Relaxed structures: CsLuSeTe

In CsLuSeTe, every Cs atom was replaced by K or Rb. Each began in the structure of CsLuSeTe, and the atoms and the lattice relaxed within its symmetry.

RbLuSeTe (Pmm2), held on the lattice of CsLuSeTe, relaxed in PBE (VASP):
{"group": "Pmm2", "cell": {"a": 4.519, "b": 4.808, "c": 8.691}, "sites": [["Lu", "1a", 0, 0, 0.9951], ["Rb", "1d", 0.5, 0.5, 0.5263], ["Se", "1c", 0.5, 0, 0.8188], ["Te", "1b", 0, 0.5, 0.1897]]}
